Relaxed structures: I41/a BaWO4(001) on Fm-3m CdF2(110)

2 cells of BaWO4(001) on 3 of CdF2(110), with [100] along [001]; the film is strained by +1.7% and −4.1% in the plane and +1.4% along its normal. The learned potential PET-MAD placed the film on the substrate, for up to three pairs of terminations. DFT then relaxed up to 6 Å on each side of the interface, with the rest of the substrate held and the rest of the film rigid, and the same atoms of each slab alone.

The interface (12 Ba, 30 Cd, 60 F, 48 O and 12 W atoms), relaxed in r2SCAN+rVV10:
162
Lattice="0 5.3784 0 -11.4094 0 0 0 0 50.4" pbc="T T F"
F -7.609 3.964 6.748
F -3.805 3.964 6.748
F -0.002 3.964 6.748
F -11.406 1.417 6.754
F -7.603 1.417 6.754
F -3.8 1.417 6.754
Cd -9.507 2.69 6.945
Cd -5.704 2.69 6.945
Cd -1.9 2.69 6.945
Cd -7.607 5.378 8.595
Cd -3.804 5.378 8.595
Cd -0.001 5.378 8.595
F -9.508 1.318 8.727
F -5.705 1.318 8.727
F -1.901 1.318 8.727
F -9.51 4.059 8.73
F -5.707 4.059 8.73
F -1.903 4.059 8.73
F -7.607 1.342 10.576
F -3.804 1.342 10.576
F -0.001 1.342 10.576
Cd -9.509 2.689 10.611
Cd -5.706 2.689 10.611
Cd -1.903 2.689 10.611
F -7.608 4.034 10.575
F -3.805 4.034 10.575
F -0.002 4.034 10.575
Cd -7.606 0 12.476
Cd -3.803 0 12.476
Cd 0 0 12.476
F -9.508 1.345 12.476
F -5.705 1.345 12.476
F -1.902 1.345 12.476
F -9.508 4.034 12.476
F -5.705 4.034 12.476
F -1.902 4.034 12.476
F -7.606 1.345 14.378
F -3.803 1.345 14.378
F 0 1.345 14.378
Cd -9.508 2.689 14.378
Cd -5.705 2.689 14.378
Cd -1.902 2.689 14.378
F -7.606 4.034 14.378
F -3.803 4.034 14.378
F 0 4.034 14.378
Cd -7.606 0 16.28
Cd -3.803 0 16.28
Cd 0 0 16.28
F -9.508 1.345 16.28
F -5.705 1.345 16.28
F -1.902 1.345 16.28
F -9.508 4.034 16.28
F -5.705 4.034 16.28
F -1.902 4.034 16.28
F -7.606 1.345 18.181
F -3.803 1.345 18.181
F 0 1.345 18.181
Cd -9.508 2.689 18.181
Cd -5.705 2.689 18.181
Cd -1.902 2.689 18.181
F -7.606 4.034 18.181
F -3.803 4.034 18.181
F 0 4.034 18.181
F -1.868 1.343 20.021
F -1.901 4.083 20.034
Cd -11.373 5.372 20.037
F -9.566 1.341 20.09
F -9.397 4.004 20.096
F -5.763 4.02 20.057
Cd -7.583 5.34 20.087
Cd -3.832 5.351 20.092
F -5.667 1.339 20.186
Cd -1.884 2.705 21.822
F -3.911 3.804 21.821
F -11.278 4.007 21.811
F -7.791 1.157 21.983
F -3.488 1.153 22.104
F -0.084 1.357 22.091
Cd -9.501 2.606 22.055
Cd -5.687 2.443 22.17
F -7.525 3.798 22.171
F -5.746 0.567 23.379
F -1.793 4.178 23.433
Cd -3.818 4.962 23.807
Cd -11.347 5.316 23.778
Cd -7.724 5.167 23.908
F -9.758 3.817 23.99
F -9.454 1.182 24.131
F -5.252 3.345 24.227
F -3.124 0.97 25.265
O -0.525 0.863 25.665
O -6.685 1.148 25.946
O -7.906 4.056 25.906
O -2.397 3.922 25.987
Ba -10.074 2.576 26.604
Ba -4.489 2.524 26.74
W -1.597 5.268 26.798
W -7.288 5.29 27.044
O -0.32 4.484 27.762
O -8.686 0.649 27.889
O -2.714 0.74 27.901
O -5.905 4.569 27.912
O -6.039 1.825 28.921
O -0.244 1.91 28.925
O -8.522 3.349 28.881
O -2.88 3.311 28.968
W -7.29 2.591 29.937
W -1.568 2.581 29.922
Ba -10.194 5.252 29.932
Ba -4.368 5.297 29.955
O -8.024 1.313 30.945
O -2.319 1.313 30.945
O -6.54 3.862 30.941
O -0.836 3.862 30.941
O -10.88 1.315 32.071
O -5.175 1.315 32.071
O -9.393 3.862 32.079
O -3.688 3.862 32.079
W -10.136 2.585 33.083
W -4.432 2.585 33.083
Ba -7.282 5.274 33.111
Ba -1.577 5.274 33.111
O -8.848 1.916 34.109
O -3.143 1.916 34.109
O -5.725 3.246 34.109
O -0.02 3.246 34.109
O -5.723 0.558 35.277
O -0.018 0.558 35.277
O -8.844 4.607 35.275
O -3.139 4.607 35.275
Ba -7.282 2.585 36.275
Ba -1.577 2.585 36.275
W -10.133 5.274 36.302
W -4.429 5.274 36.302
O -9.393 1.173 37.307
O -3.688 1.173 37.307
O -10.876 4.002 37.311
O -5.171 4.002 37.311
O -6.54 1.173 38.445
O -0.836 1.173 38.445
O -8.027 4.005 38.437
O -2.322 4.005 38.437
W -7.283 5.274 39.449
W -1.578 5.274 39.449
Ba -10.134 2.585 39.461
Ba -4.429 2.585 39.461
O -8.574 0.616 40.446
O -2.87 0.616 40.446
O -5.992 4.553 40.445
O -0.287 4.553 40.445
O -5.952 1.802 41.609
O -0.247 1.802 41.609
O -8.603 3.371 41.594
O -2.899 3.371 41.594
W -7.28 2.591 42.535
W -1.576 2.591 42.535
Ba -10.129 5.275 42.636
Ba -4.424 5.275 42.636
O -6.5 3.809 43.547
O -0.795 3.809 43.547
O -8.072 1.385 43.553
O -2.368 1.385 43.553

The strained slab of I41/a BaWO4(001) alone (12 Ba, 48 O and 12 W atoms), relaxed in r2SCAN+rVV10:
72
Lattice="0 5.3784 0 -11.4094 0 0 0 0 32" pbc="T T F"
O -6.438 1.109 7.161
O -0.733 1.11 7.162
O -8.002 4.079 7.159
O -2.3 4.081 7.159
Ba -10.056 2.576 8.068
Ba -4.352 2.576 8.068
W -7.209 5.276 8.184
W -1.505 5.276 8.185
O -8.522 0.689 9.133
O -2.816 0.69 9.135
O -5.88 4.478 9.105
O -0.176 4.476 9.105
O -5.92 1.852 10.243
O -0.215 1.852 10.243
O -8.496 3.309 10.239
O -2.791 3.309 10.239
W -7.212 2.576 11.24
W -1.508 2.576 11.24
Ba -10.065 5.264 11.239
Ba -4.36 5.264 11.239
O -6.473 3.853 12.248
O -0.769 3.853 12.248
O -7.956 1.304 12.252
O -2.252 1.304 12.252
O -10.812 1.306 13.378
O -5.108 1.306 13.378
O -9.325 3.853 13.386
O -3.621 3.853 13.386
W -10.069 2.576 14.39
W -4.364 2.576 14.39
Ba -7.215 5.265 14.418
Ba -1.51 5.265 14.418
O -8.78 1.907 15.416
O -3.076 1.907 15.416
O -11.363 3.237 15.416
O -5.658 3.237 15.416
O -11.36 0.549 16.584
O -5.655 0.549 16.584
O -8.777 4.598 16.582
O -3.072 4.598 16.582
Ba -7.215 2.576 17.582
Ba -1.51 2.576 17.582
W -10.066 5.265 17.609
W -4.362 5.265 17.609
O -9.326 1.163 18.614
O -3.621 1.163 18.614
O -10.809 3.993 18.618
O -5.104 3.993 18.618
O -7.96 3.995 19.744
O -2.255 3.995 19.744
O -6.473 1.164 19.753
O -0.768 1.164 19.753
Ba -10.067 2.576 20.768
Ba -4.362 2.576 20.768
W -7.216 5.265 20.756
W -1.511 5.265 20.756
O -8.507 0.607 21.753
O -2.802 0.607 21.753
O -5.925 4.544 21.752
O -0.22 4.544 21.752
O -5.884 1.793 22.916
O -0.18 1.793 22.916
O -8.536 3.362 22.901
O -2.832 3.362 22.901
W -7.213 2.582 23.842
W -1.508 2.582 23.842
Ba -10.062 5.266 23.944
Ba -4.357 5.266 23.944
O -8.005 1.376 24.86
O -2.3 1.376 24.86
O -6.433 3.8 24.854
O -0.728 3.8 24.854
